Relaxed structures: Im-3m W(110) on I-43m Pd16S7(110)

8 cells of W(110) on 1 of Pd16S7(110), with [1-1-2] along [1-1-1]; the film is strained by +0.2% and +0.2% in the plane and −0.1% along its normal. The learned potential PET-MAD placed the film on the substrate, for up to three pairs of terminations. DFT then relaxed up to 6 Å on each side of the interface, with the rest of the substrate held and the rest of the film rigid, and the same atoms of each slab alone.

The strained slab of Im-3m W(110) alone (W48), relaxed in r2SCAN+rVV10:
48
Lattice="7.7564 0 0 -2.5854 7.3128 0 0 0 24" pbc="T T F"
W 0.28 0.578 6.488
W 2.866 1.492 6.488
W 5.451 2.406 6.488
W 0.28 3.32 6.488
W 2.866 4.234 6.488
W 5.451 5.148 6.488
W 0.28 6.062 6.488
W 2.866 6.976 6.488
W 4.157 0.578 8.645
W 6.742 1.492 8.645
W 1.571 2.406 8.645
W 4.157 3.32 8.645
W -1.014 4.234 8.645
W 1.571 5.148 8.645
W 4.157 6.063 8.645
W -1.014 6.977 8.645
W 0.277 0.579 10.89
W 2.863 1.493 10.89
W 5.448 2.407 10.89
W 0.277 3.321 10.89
W 2.863 4.235 10.89
W 5.448 5.149 10.89
W 0.277 6.063 10.89
W 2.863 6.977 10.89
W 4.155 0.579 13.119
W 6.74 1.493 13.119
W 1.569 2.407 13.119
W 4.155 3.321 13.119
W -1.016 4.235 13.119
W 1.569 5.149 13.119
W 4.155 6.064 13.119
W -1.016 6.978 13.119
W 0.279 0.578 15.343
W 2.865 1.492 15.343
W 5.45 2.406 15.343
W 0.279 3.32 15.343
W 2.865 4.234 15.343
W 5.45 5.148 15.343
W 0.279 6.062 15.343
W 2.865 6.976 15.343
W 4.16 0.574 17.491
W 6.745 1.488 17.491
W 1.575 2.402 17.491
W 4.16 3.317 17.491
W -1.011 4.231 17.491
W 1.575 5.145 17.491
W 4.16 6.059 17.491
W -1.011 6.973 17.491

The interface (Pd32S14W48), relaxed in r2SCAN+rVV10:
94
Lattice="7.7564 0 0 -2.5854 7.3128 0 0 0 38.4" pbc="T T F"
Pd 0.542 0.77 7.163
Pd 3.704 0.82 7.221
Pd -0.457 3.764 7.223
S 4.38 6.198 7.441
Pd 2.138 3.016 7.845
Pd 4.721 4.003 8.112
Pd 2.197 5.784 8.115
S 5.205 1.847 8.506
S 0.001 5.52 8.512
Pd 2.097 0.311 9.321
Pd -0.41 2.081 9.322
Pd 4.67 6.606 9.729
S 1.755 2.487 10.01
Pd 4.748 0.34 10.195
Pd -1.269 4.586 10.201
Pd 3.136 4.433 10.336
S 5.028 3.682 11.797
S 1.785 5.975 11.792
S 5.14 7.279 11.84
Pd 6.428 1.842 11.862
Pd 3.206 1.926 11.853
Pd 0.748 3.666 11.857
Pd -0.419 6.679 11.861
Pd 3.185 4.505 13.311
Pd 4.744 0.273 13.413
Pd -1.324 4.563 13.413
S 1.824 2.582 13.942
Pd 4.739 6.703 13.963
Pd 2.119 0.366 14.51
Pd -0.362 2.121 14.509
S 5.206 1.806 14.988
S -0.031 5.51 14.988
Pd 4.777 3.938 15.537
Pd 2.122 5.816 15.538
Pd 2.245 3.174 16.14
S 4.329 6.119 16.134
Pd 3.821 0.982 16.566
Pd -0.347 3.929 16.566
Pd 0.467 0.672 16.78
Pd 5.38 2.515 18.039
Pd 0.582 5.906 18.039
Pd 5.54 5.417 18.125
Pd 3.263 7.025 18.124
S 2.441 0.841 18.447
S -0.014 2.576 18.444
S 2.731 3.857 18.489
W 4.203 0.574 20.152
W 6.771 1.373 20.25
W 1.686 2.379 20.152
W 4.306 3.343 20.236
W -0.855 4.15 20.151
W 1.721 5.171 20.236
W 4.271 6.036 20.296
W -0.957 6.837 20.25
W 0.379 0.531 22.436
W 2.959 1.439 22.426
W 5.544 2.345 22.427
W 0.375 3.266 22.426
W 2.952 4.169 22.442
W 0.368 6.005 22.427
W 5.55 5.085 22.454
W 2.949 6.924 22.455
W 4.244 0.517 24.665
W 6.832 1.431 24.669
W 1.663 2.347 24.665
W 4.244 3.259 24.673
W -0.923 4.17 24.665
W 1.662 5.084 24.673
W 4.247 6.001 24.669
W -0.923 6.915 24.669
W 0.368 0.514 26.9
W 2.953 1.429 26.9
W 5.538 2.343 26.9
W 0.368 3.257 26.9
W 2.953 4.171 26.9
W 5.538 5.085 26.9
W 0.368 5.999 26.9
W 2.953 6.913 26.9
W 4.248 0.513 29.124
W 6.834 1.427 29.124
W 1.663 2.341 29.124
W 4.248 3.256 29.124
W -0.923 4.17 29.124
W 1.663 5.084 29.124
W 4.248 5.998 29.124
W -0.923 6.912 29.124
W 0.373 0.51 31.272
W 2.958 1.424 31.272
W 5.544 2.338 31.272
W 0.373 3.252 31.272
W 2.958 4.166 31.272
W 5.544 5.08 31.272
W 0.373 5.994 31.272
W 2.958 6.908 31.272
